Relaxed surfaces of PdP (P63/mmc)

Miller indices refer to the conventional cell with roughly a = 3.5 Å, c = 5.5 Å. A slab's termination, or an adsorbate's site, needn't be the most stable one. Unless it was free, the lattice is the bulk crystal's, which may come from another functional.

A (21-30) slab (18 P and 18 Pd atoms), relaxed in r2SCAN with the first 14 atoms held:
36
Lattice="5.5393 0 0 0 9.53 0 0 0 24.8913" pbc="T T F"
Pd 0 0.681 10.677
Pd 2.77 0.681 10.677
P 1.385 8.169 11.07
P 4.154 6.126 11.463
Pd 0 4.084 11.856
Pd 2.77 4.084 11.856
P 1.385 2.042 12.249
P 4.154 0 12.642
Pd 0 7.488 13.035
Pd 2.77 7.488 13.035
P 1.385 5.446 13.428
P 4.154 3.404 13.821
Pd 0 1.361 14.214
Pd 2.77 1.361 14.214
P 1.182 7.84 7.806
Pd 2.883 0.066 8.029
P 3.847 5.223 8.146
P 5.161 9.276 8.296
P 1.03 1.401 8.511
Pd 2.867 2.977 8.514
Pd 0.057 3.628 8.739
Pd 0.061 6.355 9.522
Pd 2.8 7.067 9.52
P 1.905 4.843 9.678
P 4.217 2.602 10.385
P 1.448 8.97 14.507
P 4.675 6.729 15.213
Pd 0.03 4.505 15.371
Pd 2.831 5.217 15.369
Pd 2.827 7.944 16.152
P 3.8 0.642 16.38
Pd 0.098 8.595 16.377
P 2.391 2.296 16.595
P 1.077 6.349 16.746
Pd 0.113 1.976 16.862
P 3.951 3.732 17.086

A (21-30) slab (18 P and 18 Pd atoms), relaxed in r2SCAN with the first 12 atoms held:
36
Lattice="5.5393 0 0 0 9.53 0 0 0 24.4982" pbc="T T F"
P 4.154 0 10.677
Pd 0 7.488 11.07
Pd 2.77 7.488 11.07
P 1.385 5.446 11.463
P 4.154 3.404 11.856
Pd 0 1.361 12.249
Pd 2.77 1.361 12.249
P 1.385 8.849 12.642
P 4.154 6.807 13.035
Pd 0 4.765 13.428
Pd 2.77 4.765 13.428
P 1.385 2.723 13.821
P 4.154 8.728 7.25
P 1.385 4.825 7.861
Pd 0.005 6.825 7.867
Pd 2.765 6.825 7.867
P 4.154 2.662 8.306
Pd 2.804 0.609 8.826
Pd 5.505 0.609 8.826
P 1.385 8.223 9.115
P 4.154 6.051 9.561
Pd 0.001 4.062 9.804
Pd 2.769 4.062 9.804
P 1.385 2.042 10.212
P 4.154 0.681 14.286
Pd 2.771 8.191 14.694
Pd 5.538 8.191 14.694
P 1.385 6.202 14.937
P 4.154 4.03 15.384
Pd 0.035 2.114 15.672
Pd 2.735 2.114 15.672
P 1.385 0.061 16.193
Pd 2.775 5.427 16.631
Pd 5.534 5.427 16.631
P 4.154 7.428 16.637
P 1.385 3.525 17.248

A (20-21) slab (28 P and 28 Pd atoms), relaxed in r2SCAN with the first 20 atoms held:
56
Lattice="7.204 0 0 1.801 11.5094 0 0 0 24.7893" pbc="T T F"
P 3.602 8.767 10.393
P 7.204 8.767 10.393
Pd 1.801 7.152 11.018
Pd 5.403 7.152 11.018
P 3.602 5.538 11.644
P 7.204 5.538 11.644
Pd 1.801 9.818 11.769
Pd 5.403 9.818 11.769
P 1.801 2.59 11.894
P 5.403 2.59 11.894
Pd 3.602 0.975 12.52
Pd 7.204 0.975 12.52
P 3.602 10.87 13.145
P 7.204 10.87 13.145
Pd 3.602 3.641 13.27
Pd 7.204 3.641 13.27
P 1.801 7.922 13.396
P 5.403 7.922 13.396
Pd 3.602 6.307 14.021
Pd 7.204 6.307 14.021
P 4.133 11.106 6.396
P 2.6 9.663 6.786
P 5.322 6.072 7.536
P 5.421 9.817 7.551
Pd 3.864 7.985 7.996
Pd 3.275 5.308 8.106
Pd 7.37 5.283 8.127
Pd 6.706 7.9 8.144
P 1.711 6.942 8.639
Pd 3.54 10.685 8.823
P 3.545 3.197 8.863
P 7.174 3.166 8.88
Pd 7.224 10.598 8.94
Pd 1.784 1.762 9.647
Pd 5.344 1.786 9.61
P 3.586 0.175 10.132
P 7.164 0.235 10.097
Pd 1.784 4.393 10.347
Pd 5.418 4.409 10.378
P 5.393 4.717 14.515
Pd 3.289 9.06 14.846
Pd 7.555 9.17 14.822
P 7.243 1.152 15.013
P 3.627 2.156 15.221
Pd 4.998 0.234 15.427
P 1.718 5.235 15.436
Pd 2.27 0.167 15.477
Pd 1.458 2.938 15.78
P 5.426 9.631 15.948
Pd 5.838 2.948 15.953
P 1.824 10.68 16.12
P 3.045 6.686 16.424
Pd 5.308 5.889 16.545
Pd 7.818 6.966 16.728
P 7.248 4.532 17.074
P 5.973 8.179 17.354

A (11-21) slab (28 P and 28 Pd atoms), relaxed in r2SCAN with the first 22 atoms held:
56
Lattice="6.6074 0 0 0.7166 10.9996 0 0 0 26.2692" pbc="T T F"
P 4.823 3.762 10.994
P 1.878 9.262 10.994
Pd 1.34 0.718 11.422
Pd 5.002 6.217 11.422
P 1.519 3.173 11.85
P 5.181 8.672 11.85
Pd 3.662 1.961 12.278
Pd 0.717 7.461 12.278
P 5.805 0.75 12.706
P 2.859 6.249 12.706
Pd 5.984 3.205 13.135
Pd 3.039 8.704 13.135
P 2.501 0.16 13.563
P 6.163 5.66 13.563
Pd 1.698 4.448 13.991
Pd 5.36 9.948 13.991
P 3.841 3.237 14.419
P 0.896 8.736 14.419
Pd 0.358 0.192 14.847
Pd 4.02 5.692 14.847
P 0.537 2.647 15.276
P 4.2 8.147 15.276
P 4.813 9.135 7.552
P 5.792 4.64 7.847
Pd 6.935 10.097 7.829
P 2.696 9.667 7.862
Pd 5.012 6.852 8.176
P 2.511 3.905 8.335
P 2.89 6.052 8.381
Pd 1.866 1.016 8.546
Pd 4.497 2.795 8.805
P 6.22 1.099 8.967
Pd 1.496 7.712 9.135
Pd 0.508 3.514 9.559
P 6.592 5.948 9.656
Pd 3.963 9.276 9.873
P 3.592 0.79 10.127
Pd 2.709 4.93 10.636
Pd 6.327 10.512 10.648
Pd 2.696 1.397 15.621
Pd 6.313 6.979 15.633
P 4.714 0.119 16.142
Pd 5.059 2.633 16.396
P 2.43 5.961 16.614
Pd 1.907 8.395 16.71
Pd 0.92 4.197 17.135
P 2.803 10.81 17.303
Pd 4.526 9.114 17.464
Pd 7.157 10.893 17.723
P 6.132 5.858 17.888
P 6.512 8.004 17.934
Pd 4.01 5.058 18.093
Pd 2.088 1.812 18.441
P 6.327 2.243 18.408
P 3.231 7.269 18.422
P 4.209 2.774 18.717

A (10-11) slab (24 P and 24 Pd atoms), relaxed in r2SCAN with the first 22 atoms held:
48
Lattice="6.6074 0 0 -1.9636 6.9312 0 0 0 30.5884" pbc="T T F"
P 0.537 2.024 12.35
P -0.444 5.49 12.35
Pd 5.002 3.289 12.576
Pd 4.02 6.755 12.576
P 3.841 1.088 12.803
P 2.859 4.554 12.803
Pd 1.698 0.481 13.935
Pd 0.717 3.947 13.935
P 5.181 3.34 15.068
P 4.2 6.805 15.068
Pd 4.02 1.139 15.294
Pd 3.039 4.605 15.294
P 1.878 2.404 15.521
P 0.896 5.869 15.521
Pd -0.265 1.797 16.653
Pd -1.247 5.262 16.653
P 4.2 1.19 17.786
P 3.218 4.655 17.786
Pd 2.057 2.455 18.012
Pd 1.075 5.92 18.012
P 0.896 0.254 18.239
P -0.086 3.719 18.239
P 4.463 0.525 6.723
P 3.065 5.486 6.678
Pd 6.552 0.047 7.849
Pd 3.271 4.548 8.853
P 1.924 0.608 9.029
Pd 4.071 1.329 8.956
P 1.162 4.083 9.527
Pd -0.746 5.478 9.905
Pd 0.171 1.917 9.964
P 3.654 6.68 10.012
P 4.792 3.274 10.173
Pd 2.57 2.781 11.134
Pd 1.652 5.894 11.191
Pd 3.443 6.781 19.397
Pd 4.489 2.963 19.454
P 2.267 2.47 20.416
Pd 0.28 3.826 20.624
P 1.441 5.995 20.576
Pd 1.198 0.265 20.683
P 5.897 1.66 21.062
Pd 2.987 4.414 21.633
P 5.135 5.136 21.559
Pd 3.788 1.196 21.736
Pd 0.507 5.697 22.74
P 3.994 0.257 23.91
P 2.596 5.219 23.866
